Relaxed structures: amorphous Ti55Ta45 oxide

A learned potential made each cell by melting and quenching, and DFT then relaxed it at 0 K.

A cell of the glass, with its volume free (O69Ta14Ti17), relaxed in r2SCAN+rVV10:
100
Lattice="10.8322 0 0 0 10.8322 0 0 0 10.8322" pbc="T T T"
O 8.419 10.783 0.062
O 3.487 5.741 0.186
Ti 1.34 0.916 0.278
O 2.832 2.092 0.432
O 8.417 6.525 0.353
O 4.34 10.581 0.622
O 10.084 4.453 0.701
O 1.221 6.688 0.682
O 10.527 1.51 0.878
Ti 5.18 1.434 1.187
O 3.782 8.255 1.155
Ti 7.059 7.183 1.272
Ta 8.756 1.179 1.394
O 6.41 8.999 1.397
O 7.91 2.866 1.503
O 5.27 3.188 1.631
O 1.758 10.619 1.737
Ta 2.784 6.669 1.786
O 6.645 0.654 2.088
O 6.203 5.834 2.072
Ti 3.206 9.847 2.267
Ta 6.755 4.057 2.526
Ta 10.343 4.682 2.515
O 4.075 0.822 2.712
O 1.516 5.12 2.709
O 8.165 8.007 2.716
O 8.94 0.037 2.856
O 8.489 4.807 2.913
O 2.189 8.198 2.921
Ta 7.249 9.82 2.972
O 3.84 5.882 3.2
O 10.438 2.993 3.335
O 10.347 6.426 3.464
O 3.307 3.205 3.838
O 6.285 3.384 4.194
O 5.824 9.588 4.162
Ta 3.21 1.349 4.328
Ta 2.647 4.886 4.335
O 2.905 10.121 4.255
Ta 9.145 7.496 4.374
O 1.411 1.51 4.736
Ti 1.82 8.612 4.757
O 10.809 8.795 4.819
O 8.3 9.332 4.795
O 7.789 6.327 4.859
O 2.107 6.775 4.972
Ti 10.683 2.458 5.145
O 7 0.8 5.345
O 1.03 4.049 5.261
O 8.831 2.886 5.49
O 10.143 0.672 5.743
O 4.388 1.626 5.718
Ta 7.057 2.637 5.815
Ta 6.487 9.817 6.05
Ti 9.739 9.907 6.153
O 3.162 4.98 6.271
O 6.423 7.955 6.361
O 6.931 4.516 6.525
O 9.259 7.427 6.456
O 2.474 8.51 6.58
Ta 7.35 6.295 6.803
Ti 2.505 6.715 6.915
O 5.051 10.346 7.062
O 0.01 2.926 7.188
Ti 1.608 3.99 7.176
O 0.865 6.007 7.208
O 8.067 9.975 7.232
O 2.256 0.069 7.318
Ti 3.82 0.897 7.41
O 2.756 2.655 7.494
O 0.037 9.182 7.49
O 6.604 2.228 7.69
O 5.809 6.225 8.006
Ta 10.214 7.338 8.208
O 8.576 6.044 8.319
Ti 1.853 9.515 8.46
O 9.488 0.65 8.643
O 3.367 6.351 8.627
Ti 10.205 2.219 8.786
O 1.246 7.717 8.985
O 3.994 1.25 9.15
O 1.852 4.352 9.101
O 3.619 9.076 9.192
Ti 8.28 10.05 9.187
Ti 6.635 2.991 9.341
O 9.168 8.48 9.325
O 8.734 3.258 9.423
O 4.678 3.769 9.377
O 1.043 2.019 9.523
Ti 2.982 2.745 9.529
O 10.581 5.876 9.521
O 6.471 9.69 9.458
Ta 5.014 5.683 9.575
Ti 1.732 6.099 9.854
O 1.293 10.333 9.943
O 6.827 4.777 10.064
Ti 8.927 5.116 10.126
Ta 4.975 9.102 10.444
O 6.27 1.701 10.474
O 5.739 7.226 10.575

A cell of the glass, with its volume free (O69Ta14Ti17), relaxed in r2SCAN+rVV10:
100
Lattice="10.9264 0 0 0 10.9264 0 0 0 10.9264" pbc="T T T"
O 7.087 7.898 0.266
Ti 8.307 0.309 0.376
O 9.483 1.933 0.444
Ta 8.138 3.862 0.413
O 1.237 0.966 0.466
O 6.533 10.733 0.508
O 2.14 6.141 0.736
O 10.581 6.587 0.739
O 9.183 9.712 0.724
O 6.389 4.754 0.959
Ta 8.888 7.693 1.114
O 1.194 3.615 1.216
Ta 4.926 3.627 1.186
O 3.879 0.263 1.339
Ta 1.189 7.78 1.325
O 6.864 2.496 1.443
Ta 2.141 0.16 1.923
O 2.176 9.231 2.133
O 8.97 3.749 2.186
O 3.795 4.816 2.221
O 10.493 8.403 2.275
O 8.436 0.607 2.422
Ta 1.911 4.862 2.416
O 8.499 6.36 2.623
O 0.178 0.014 2.674
O 4.435 2.443 2.664
O 8.047 8.736 2.731
Ti 9.431 10.047 2.949
Ti 7.783 2.242 3.021
O 1.763 6.801 3.056
O 2.185 1.069 3.624
O 0.133 4.96 3.585
Ti 9.234 4.95 3.638
O 2.301 3.704 3.998
O 6.501 1.819 4.158
Ti 7.694 7.492 4.164
Ti 3.729 2.432 4.299
O 8.034 3.672 4.433
Ta 0.338 0.859 4.479
O 10.718 2.556 4.464
O 5.994 7.565 4.608
O 9.613 10.826 4.611
Ti 1.793 7.436 4.86
O 3.35 8.311 4.914
O 8.602 6.089 5.1
O 0.592 8.762 5.18
O 4.771 3.544 5.299
O 8.335 8.731 5.317
Ti 0.885 4.181 5.416
O 3.902 0.918 5.488
Ti 6.548 3.087 5.575
O 1.674 5.82 5.676
Ti 4.84 8.259 5.919
O 10.234 4.517 6.236
O 0.857 0.383 6.282
O 6.033 9.852 6.277
O 6.613 4.981 6.385
O 6.116 1.615 6.645
O 1.532 2.878 6.595
Ti 8.555 4.944 6.742
O 4.656 6.812 6.887
Ti 0.541 9.423 6.936
Ta 8.023 9.627 6.924
Ta 4.722 0.272 7.026
O 8.243 0.517 7.057
O 8.047 3.145 7.09
O 3.831 9.499 7.385
O 9.8 9.204 7.513
Ti 5.233 5.214 7.611
O 1.57 8.108 7.575
Ta 1.416 1.535 7.944
O 3.413 1.431 8.114
Ta 7.288 1.77 8.325
O 5.503 3.32 8.305
O 3.441 4.718 8.258
O 8.794 5.889 8.317
O 7.194 8.513 8.257
O 1.473 10.504 8.47
O 5.741 0.572 8.802
O 10.736 1.781 8.912
O 6.069 5.928 9.04
Ta 2.64 8.947 9.03
Ti 3.917 3.074 9.15
O 0.921 5.788 9.239
O 3.447 7.226 9.41
O 8.224 0.574 9.521
O 1.907 2.822 9.477
Ta 7.445 7.137 9.522
O 7.575 3.077 9.754
Ti 2.678 5.686 9.786
Ti 10.171 5.944 9.828
O 9.327 7.724 9.962
O 3.939 9.905 9.992
O 10.058 4.138 10.422
O 3.829 4.374 10.644
O 1.44 8.612 10.565
Ti 4.996 0.268 10.745
O 4.715 2.178 10.715
Ta 0.268 2.502 10.697
O 8.351 5.768 10.899

A cell of the glass, with its volume free (O69Ta14Ti17), relaxed in r2SCAN+rVV10:
100
Lattice="10.6807 0 0 0 10.6807 0 0 0 10.6807" pbc="T T T"
O 0.98 1.067 0.017
O 5.487 8.134 0.025
O 2.834 8.14 0.193
O 7.51 6.604 0.364
O 3.274 2.15 0.615
Ta 8.002 1.947 0.681
O 2.937 4.922 0.695
O 9.272 0.385 0.9
O 9.937 4.965 1.009
Ti 4.888 1.261 1.226
Ta 0.827 8.162 1.234
O 7.517 9.111 1.183
O 7.499 3.916 1.423
Ta 0.219 1 1.745
O 1.058 2.799 1.805
Ta 6.301 7.63 1.859
O 1.096 9.98 1.901
O 6.697 1.191 1.974
Ti 2.786 3.598 1.981
O 5.735 5.818 2
O 9.849 7.902 2.009
O 9.353 2.382 2.154
O 4.77 3.176 2.318
Ti 10.542 4.195 2.557
O 1.789 7.308 2.569
O 4.612 0.286 2.74
O 4.796 8.319 2.746
Ta 6.267 4.176 2.851
O 1.595 4.815 2.93
O 7.515 7.629 3.328
O 9.866 5.778 3.575
O 2.737 2.585 3.651
O 10.65 0.808 3.763
Ti 6.296 0.931 3.846
Ti 9.271 7.526 3.803
O 7.215 2.735 3.943
O 7.994 0.352 4.128
O 3.827 5.45 4.147
Ti 2.215 6.336 4.071
Ti 4.118 9.422 4.093
O 2.584 10.615 4.18
Ti 9.009 1.836 4.322
O 10.066 3.516 4.263
O 6.411 5.243 4.443
O 10.456 8.826 4.448
O 5.865 9.908 4.667
O 2.817 8.02 4.752
Ti 0.923 10.143 4.843
O 4.984 1.652 5.091
Ta 3.134 1.777 5.186
Ti 9.912 4.984 5.448
O 1.078 5.774 5.483
Ta 5.018 5.79 5.637
O 9.092 6.734 5.683
O 5.191 7.648 5.696
O 1.343 1.144 5.988
O 9.335 1.702 6.098
O 3.956 9.791 6.101
O 2.948 3.345 6.259
O 8.376 4.349 6.276
O 7.659 8.837 6.426
O 1.471 9.288 6.548
Ti 5.861 9.322 6.499
O 3.301 6.164 6.63
Ti 3.164 8.152 6.743
O 0.216 3.863 6.764
O 5.492 4.388 6.842
Ti 1.906 4.678 6.904
Ti 0.132 1.839 7.158
Ti 8.411 7.505 7.27
O 6.717 6.472 7.554
Ta 7.185 4.429 7.701
O 6.133 10.647 7.682
O 10.091 8.02 7.821
O 7.013 2.554 7.987
O 10.568 0.206 8.072
O 4.706 8.512 8.101
O 2.208 7.807 8.407
Ta 0.72 9.195 8.369
O 1.453 2.391 8.481
O 4.146 1.886 8.558
O 1.946 5.031 8.679
O 8.848 5.492 8.698
Ta 5.91 1.363 8.887
O 7.74 8.325 9.11
O 2.483 10.24 9.102
O 4.394 6.301 9.433
Ti 6.137 6.761 9.443
Ta 2.507 1.407 9.605
O 6.58 4.857 9.571
Ti 4.04 9.003 9.809
O 7.596 0.474 9.88
Ta 2.539 6.18 10.02
O 8.735 3.084 10.059
O 10.427 9.105 10.219
O 4.7 0.044 10.431
Ta 8.478 9.499 10.38
Ta 8.485 5.028 10.499
O 6.076 2.267 10.633
O 0.807 6.724 10.609
